Relaxed structures: P-4m2 Ga2AsP(100) [zincblende (110)] on I4/mmm SnF4(001)

3 cells of Ga2AsP(100) on 4 of SnF4(001), with [001] along [110]; the film is strained by +3.4% and −2.0% in the plane and −0.7% along its normal. The learned potential PET-MAD placed the film on the substrate, for up to three pairs of terminations. DFT then relaxed up to 6 Å on each side of the interface, with the rest of the substrate held and the rest of the film rigid, and the same atoms of each slab alone.

The interface (18 As, 80 F, 36 Ga, 18 P and 20 Sn atoms), relaxed in r2SCAN+rVV10:
172
Lattice="4.0647 4.0647 0 -8.1294 8.1294 0 0 0 56" pbc="T T F"
F -0.011 4.065 6.615
F 4.053 4.065 6.615
F -4.076 8.13 6.615
F -0.011 8.13 6.615
F -0.002 2.03 8.477
F -2.037 4.061 8.478
Sn -0.004 4.061 8.492
F 2.028 4.061 8.478
Sn 4.061 4.061 8.492
F -4.066 6.095 8.477
F -0.002 6.095 8.477
F -6.101 8.126 8.478
Sn -4.068 8.126 8.492
F -2.037 8.126 8.478
Sn -0.004 8.126 8.492
F -4.066 10.159 8.477
F -0.004 4.067 10.382
F 4.061 4.067 10.382
F -4.069 8.132 10.382
F -0.004 8.132 10.382
F -2.034 2.034 10.515
F 2.03 2.034 10.515
F -6.099 6.099 10.515
F -2.034 6.099 10.515
Sn -2.032 2.032 12.407
F 0 2.032 12.407
Sn 2.032 2.032 12.407
F -2.032 4.065 12.407
F 2.032 4.065 12.407
Sn -6.097 6.097 12.407
F -4.065 6.097 12.407
Sn -2.032 6.097 12.407
F 0 6.097 12.407
F -6.097 8.129 12.407
F -2.032 8.129 12.407
F -4.065 10.162 12.407
F 0 0 14.31
F -2.032 2.032 14.307
F 2.032 2.032 14.307
F -4.065 4.065 14.31
F 0 4.065 14.31
F -6.097 6.097 14.307
F -2.032 6.097 14.307
F -4.065 8.129 14.31
Sn 0 0 16.21
F 0 2.032 16.21
Sn -4.065 4.065 16.21
F -2.032 4.065 16.21
Sn 0 4.065 16.21
F 2.032 4.065 16.21
F -4.065 6.097 16.21
F 0 6.097 16.21
F -6.097 8.129 16.21
Sn -4.065 8.129 16.21
F -2.032 8.129 16.21
F -4.065 10.162 16.21
F 0 0 18.11
F -2.032 2.032 18.113
F 2.032 2.032 18.113
F -4.065 4.065 18.11
F 0 4.065 18.11
F -6.097 6.097 18.113
F -2.032 6.097 18.113
F -4.065 8.129 18.11
Sn -2.032 2.032 20.013
F 0 2.032 20.013
Sn 2.032 2.032 20.013
F -2.032 4.065 20.013
F 2.032 4.065 20.013
Sn -6.097 6.097 20.013
F -4.065 6.097 20.013
Sn -2.032 6.097 20.013
F 0 6.097 20.013
F -6.097 8.129 20.013
F -2.032 8.129 20.013
F -4.065 10.162 20.013
F -2.038 6.134 21.905
F 2.028 6.078 21.906
F -2.066 10.128 21.909
F -6.053 10.161 21.907
F -0.118 3.908 21.969
F -3.976 4.216 21.985
F -7.962 8.207 22.021
F -4.18 8.017 22.113
F 2.048 4.041 23.619
F -0.019 6.086 23.561
Sn 0.029 4.076 23.846
Sn 4.047 4.06 23.902
F -2.011 8.131 23.86
Sn 0.017 8.081 23.864
F -4.058 10.16 23.91
Sn -4.056 8.106 23.995
F 0.036 2.034 24.138
F -2.013 4.062 24.104
F -4.078 6.04 24.195
F -6.122 8.09 24.222
F 0.381 4.491 25.655
F -0.114 7.563 25.708
F 3.531 3.921 25.76
F -3.784 8.315 25.855
P -1.077 2.774 27.586
P -3.678 5.613 27.664
P -6.378 8.28 27.661
Ga -0.488 0.581 27.995
Ga -3.262 3.374 28.023
Ga -5.873 6.093 28.151
As 2.266 3.408 29.619
Ga -0.155 3.691 29.552
As -0.433 6.113 29.629
Ga -2.83 6.447 29.674
As -3.121 8.853 29.684
Ga -5.529 9.14 29.662
P -1.076 2.763 31.585
Ga 3.326 4.478 31.575
P -3.791 5.458 31.623
Ga 0.64 7.169 31.581
P -6.513 8.182 31.619
Ga -2.064 9.909 31.619
As 2.302 3.431 33.54
Ga -0.109 3.727 33.538
As -0.408 6.141 33.54
Ga -2.818 6.437 33.538
As -3.118 8.851 33.54
Ga -5.528 9.147 33.538
P -1.092 2.761 35.481
Ga 3.337 4.484 35.483
P -3.802 5.471 35.481
Ga 0.627 7.194 35.483
P -6.512 8.18 35.481
Ga -2.083 9.903 35.483
As 2.302 3.431 37.425
Ga -0.109 3.727 37.423
As -0.408 6.141 37.425
Ga -2.818 6.437 37.423
As -3.118 8.851 37.425
Ga -5.528 9.147 37.423
P -1.092 2.761 39.365
Ga 3.337 4.484 39.367
P -3.802 5.471 39.365
Ga 0.627 7.194 39.367
P -6.512 8.18 39.365
Ga -2.083 9.903 39.367
As 2.302 3.431 41.309
Ga -0.109 3.727 41.307
As -0.408 6.141 41.309
Ga -2.818 6.437 41.307
As -3.118 8.851 41.309
Ga -5.528 9.147 41.307
P -1.092 2.761 43.25
P -3.802 5.471 43.25
P -6.512 8.18 43.25
Ga 3.337 4.484 43.251
Ga 0.627 7.194 43.251
Ga -2.083 9.903 43.251
As 2.325 3.46 45.22
Ga -0.097 3.748 45.164
As -0.385 6.17 45.22
Ga -2.806 6.458 45.164
As -3.095 8.88 45.22
Ga -5.516 9.168 45.164
P -1.085 2.754 47.102
P -3.795 5.464 47.102
P -6.504 8.174 47.102
Ga 3.345 4.474 47.244
Ga 0.636 7.184 47.244
Ga -2.074 9.894 47.244
Ga 0.194 4.027 48.589
Ga -2.516 6.737 48.589
Ga -5.226 9.447 48.589
As 2.414 3.537 49.331
As -0.296 6.247 49.331
As -3.006 8.957 49.331

The strained slab of P-4m2 Ga2AsP(100) [zincblende (110)] alone (18 As, 36 Ga and 18 P atoms), relaxed in r2SCAN+rVV10:
72
Lattice="4.0647 4.0647 0 -8.1294 8.1294 0 0 0 35.84" pbc="T T F"
P -0.996 2.823 7.044
P -3.705 5.533 7.044
P -6.415 8.243 7.044
Ga -0.468 0.64 7.595
Ga -3.178 3.35 7.594
Ga -5.888 6.06 7.594
As 2.279 3.392 9.117
Ga -0.129 3.694 9.077
As -0.43 6.102 9.116
Ga -2.839 6.404 9.077
As -3.14 8.811 9.117
Ga -5.549 9.114 9.077
P -1.091 2.735 11.062
Ga 3.334 4.45 11.074
P -3.801 5.445 11.062
Ga 0.624 7.16 11.074
P -6.511 8.155 11.062
Ga -2.085 9.87 11.074
As 2.282 3.406 13.006
Ga -0.128 3.702 13.004
As -0.428 6.116 13.006
Ga -2.838 6.412 13.004
As -3.138 8.826 13.006
Ga -5.548 9.122 13.004
P -1.112 2.736 14.946
Ga 3.317 4.459 14.948
P -3.822 5.445 14.946
Ga 0.607 7.169 14.948
P -6.531 8.155 14.946
Ga -2.103 9.878 14.948
As 2.282 3.406 16.89
Ga -0.128 3.702 16.888
As -0.428 6.116 16.89
Ga -2.838 6.412 16.888
As -3.138 8.826 16.89
Ga -5.548 9.122 16.888
P -1.112 2.736 18.831
Ga 3.317 4.459 18.832
P -3.822 5.445 18.831
Ga 0.607 7.169 18.832
P -6.531 8.155 18.831
Ga -2.103 9.878 18.832
As 2.282 3.406 20.775
Ga -0.128 3.702 20.773
As -0.428 6.116 20.775
Ga -2.838 6.412 20.773
As -3.138 8.826 20.775
Ga -5.548 9.122 20.773
P -1.112 2.736 22.715
Ga 3.317 4.459 22.717
P -3.822 5.445 22.715
Ga 0.607 7.169 22.717
P -6.531 8.155 22.715
Ga -2.103 9.878 22.717
Ga -0.116 3.723 24.629
Ga -2.826 6.433 24.629
Ga -5.536 9.143 24.629
As 2.305 3.435 24.686
As -0.405 6.145 24.686
As -3.115 8.854 24.686
P -1.105 2.729 26.568
P -3.814 5.439 26.568
P -6.524 8.149 26.568
Ga 3.326 4.449 26.709
Ga 0.616 7.159 26.709
Ga -2.094 9.869 26.709
Ga 0.174 4.002 28.054
Ga -2.536 6.712 28.054
Ga -5.246 9.422 28.054
As 2.394 3.512 28.796
As -0.316 6.222 28.796
As -3.025 8.931 28.796

The interface (18 As, 80 F, 36 Ga, 18 P and 20 Sn atoms), relaxed in r2SCAN+rVV10:
172
Lattice="4.0647 4.0647 0 -8.1294 8.1294 0 0 0 57.6" pbc="T T F"
F -0.011 4.065 7.151
F 4.053 4.065 7.151
F -4.076 8.13 7.151
F -0.011 8.13 7.151
F -0.002 2.03 9.013
F -2.037 4.061 9.013
Sn -0.004 4.061 9.028
F 2.028 4.061 9.013
Sn 4.061 4.061 9.028
F -4.066 6.095 9.013
F -0.002 6.095 9.013
F -6.101 8.126 9.013
Sn -4.068 8.126 9.028
F -2.037 8.126 9.013
Sn -0.004 8.126 9.028
F -4.066 10.159 9.013
F -0.004 4.067 10.918
F 4.061 4.067 10.918
F -4.069 8.132 10.918
F -0.004 8.132 10.918
F -2.034 2.034 11.051
F 2.03 2.034 11.051
F -6.099 6.099 11.051
F -2.034 6.099 11.051
Sn -2.032 2.032 12.942
F 0 2.032 12.942
Sn 2.032 2.032 12.942
F -2.032 4.065 12.942
F 2.032 4.065 12.942
Sn -6.097 6.097 12.942
F -4.065 6.097 12.942
Sn -2.032 6.097 12.942
F 0 6.097 12.942
F -6.097 8.129 12.942
F -2.032 8.129 12.942
F -4.065 10.162 12.942
F 0 0 14.845
F -2.032 2.032 14.843
F 2.032 2.032 14.843
F -4.065 4.065 14.845
F 0 4.065 14.845
F -6.097 6.097 14.843
F -2.032 6.097 14.843
F -4.065 8.129 14.845
Sn 0 0 16.745
F 0 2.032 16.745
Sn -4.065 4.065 16.745
F -2.032 4.065 16.745
Sn 0 4.065 16.745
F 2.032 4.065 16.745
F -4.065 6.097 16.745
F 0 6.097 16.745
F -6.097 8.129 16.745
Sn -4.065 8.129 16.745
F -2.032 8.129 16.745
F -4.065 10.162 16.745
F 0 0 18.646
F -2.032 2.032 18.648
F 2.032 2.032 18.648
F -4.065 4.065 18.646
F 0 4.065 18.646
F -6.097 6.097 18.648
F -2.032 6.097 18.648
F -4.065 8.129 18.646
Sn -2.032 2.032 20.549
F 0 2.032 20.549
Sn 2.032 2.032 20.549
F -2.032 4.065 20.549
F 2.032 4.065 20.549
Sn -6.097 6.097 20.549
F -4.065 6.097 20.549
Sn -2.032 6.097 20.549
F 0 6.097 20.549
F -6.097 8.129 20.549
F -2.032 8.129 20.549
F -4.065 10.162 20.549
F 2.02 2.024 22.442
F -2.041 6.076 22.444
F 2.03 6.097 22.443
F -2.03 10.144 22.442
F 3.988 4.027 22.47
F 0.033 4.127 22.527
F -0.041 8.057 22.531
F -4 8.166 22.455
F -0.013 2.023 24.347
F -4.06 6.087 24.343
F -6.108 8.127 24.253
Sn -4.086 8.117 24.34
Sn -0.008 4.049 24.413
F -2.041 4.056 24.421
Sn -0.014 8.122 24.418
Sn -4.067 12.185 24.357
F 2.03 4.064 24.525
F -2.057 8.115 24.525
F -4.074 10.148 24.471
F -0.012 6.083 24.575
F -4.281 8.024 26.212
F -7.946 8.194 26.228
F -0.07 3.894 26.294
F -4.028 4.205 26.294
As 2.503 3.287 28.642
As -0.182 6.019 28.652
As -2.858 8.756 28.674
Ga 0.285 3.789 29.367
Ga -2.395 6.525 29.393
Ga -5.098 9.207 29.38
Ga 3.465 4.233 30.713
Ga 0.75 6.957 30.732
Ga -1.939 9.668 30.761
P -0.973 2.512 30.867
P -3.661 5.24 30.881
P -6.381 7.943 30.874
As 2.454 3.227 32.755
Ga 0.03 3.506 32.806
As -0.253 5.931 32.761
Ga -2.671 6.223 32.82
As -2.968 8.643 32.77
Ga -5.391 8.936 32.813
P -0.959 2.524 34.733
Ga 3.47 4.248 34.734
P -3.668 5.234 34.733
Ga 0.76 6.957 34.734
P -6.378 7.944 34.733
Ga -1.949 9.667 34.734
As 2.435 3.195 36.676
Ga 0.025 3.491 36.675
As -0.275 5.905 36.676
Ga -2.685 6.2 36.675
As -2.985 8.614 36.676
Ga -5.395 8.91 36.675
P -0.959 2.524 38.617
Ga 3.47 4.248 38.619
P -3.668 5.234 38.617
Ga 0.76 6.957 38.619
P -6.378 7.944 38.617
Ga -1.949 9.667 38.619
As 2.435 3.195 40.561
Ga 0.025 3.491 40.559
As -0.275 5.905 40.561
Ga -2.685 6.2 40.559
As -2.985 8.614 40.561
Ga -5.395 8.91 40.559
P -0.959 2.524 42.502
Ga 3.47 4.248 42.503
P -3.668 5.234 42.502
Ga 0.76 6.957 42.503
P -6.378 7.944 42.502
Ga -1.949 9.667 42.503
As 2.435 3.195 44.445
Ga 0.025 3.491 44.444
As -0.275 5.905 44.445
Ga -2.685 6.2 44.444
As -2.985 8.614 44.445
Ga -5.395 8.91 44.444
P -0.937 2.526 46.386
Ga 3.487 4.24 46.377
P -3.647 5.236 46.386
Ga 0.777 6.95 46.377
P -6.357 7.946 46.386
Ga -1.933 9.66 46.377
As 2.432 3.181 48.333
As -0.278 5.891 48.333
As -2.988 8.601 48.333
Ga 0.024 3.485 48.372
Ga -2.685 6.194 48.372
Ga -5.395 8.904 48.372
Ga -0.313 0.429 49.854
Ga -3.023 3.139 49.854
Ga -5.733 5.849 49.854
P -0.84 2.612 50.404
P -3.55 5.322 50.404
P -6.26 8.032 50.404

The strained slab of P-4m2 Ga2AsP(100) [zincblende (110)] alone (18 As, 36 Ga and 18 P atoms), relaxed in r2SCAN+rVV10:
72
Lattice="4.0647 4.0647 0 -8.1294 8.1294 0 0 0 35.84" pbc="T T F"
As 2.499 3.283 7.045
As -0.21 5.993 7.044
As -2.921 8.703 7.047
Ga 0.279 3.774 7.786
Ga -2.431 6.483 7.788
Ga -5.142 9.193 7.786
Ga 3.43 4.221 9.134
Ga 0.72 6.932 9.133
Ga -1.99 9.64 9.134
P -1 2.5 9.272
P -3.71 5.211 9.274
P -6.42 7.919 9.274
As 2.409 3.206 11.156
Ga -0.012 3.495 11.211
As -0.3 5.916 11.156
Ga -2.721 6.204 11.212
As -3.01 8.626 11.157
Ga -5.43 8.915 11.212
P -1.007 2.506 13.125
Ga 3.422 4.23 13.126
P -3.717 5.216 13.125
Ga 0.712 6.939 13.126
P -6.427 7.926 13.125
Ga -1.998 9.649 13.126
As 2.386 3.177 15.069
Ga -0.024 3.473 15.067
As -0.323 5.887 15.069
Ga -2.734 6.183 15.067
As -3.033 8.597 15.069
Ga -5.444 8.892 15.067
P -1.007 2.506 17.009
Ga 3.422 4.23 17.011
P -3.717 5.216 17.009
Ga 0.712 6.939 17.011
P -6.427 7.926 17.009
Ga -1.998 9.649 17.011
As 2.386 3.177 18.953
Ga -0.024 3.473 18.951
As -0.323 5.887 18.953
Ga -2.734 6.183 18.951
As -3.033 8.597 18.953
Ga -5.444 8.892 18.951
P -1.007 2.506 20.894
Ga 3.422 4.23 20.895
P -3.717 5.216 20.894
Ga 0.712 6.939 20.895
P -6.427 7.926 20.894
Ga -1.998 9.649 20.895
As 2.386 3.177 22.837
Ga -0.024 3.473 22.836
As -0.323 5.887 22.837
Ga -2.734 6.183 22.836
As -3.033 8.597 22.837
Ga -5.444 8.892 22.836
P -0.986 2.508 24.778
Ga 3.438 4.222 24.769
P -3.696 5.218 24.778
Ga 0.728 6.932 24.769
P -6.405 7.928 24.778
Ga -1.982 9.642 24.769
As 2.383 3.163 26.725
As -0.327 5.873 26.725
As -3.036 8.583 26.725
Ga -0.024 3.467 26.764
Ga -2.734 6.176 26.764
Ga -5.444 8.886 26.764
Ga -0.362 0.411 28.246
Ga -3.072 3.121 28.246
Ga -5.782 5.831 28.246
P -0.889 2.595 28.796
P -3.599 5.304 28.796
P -6.309 8.014 28.796
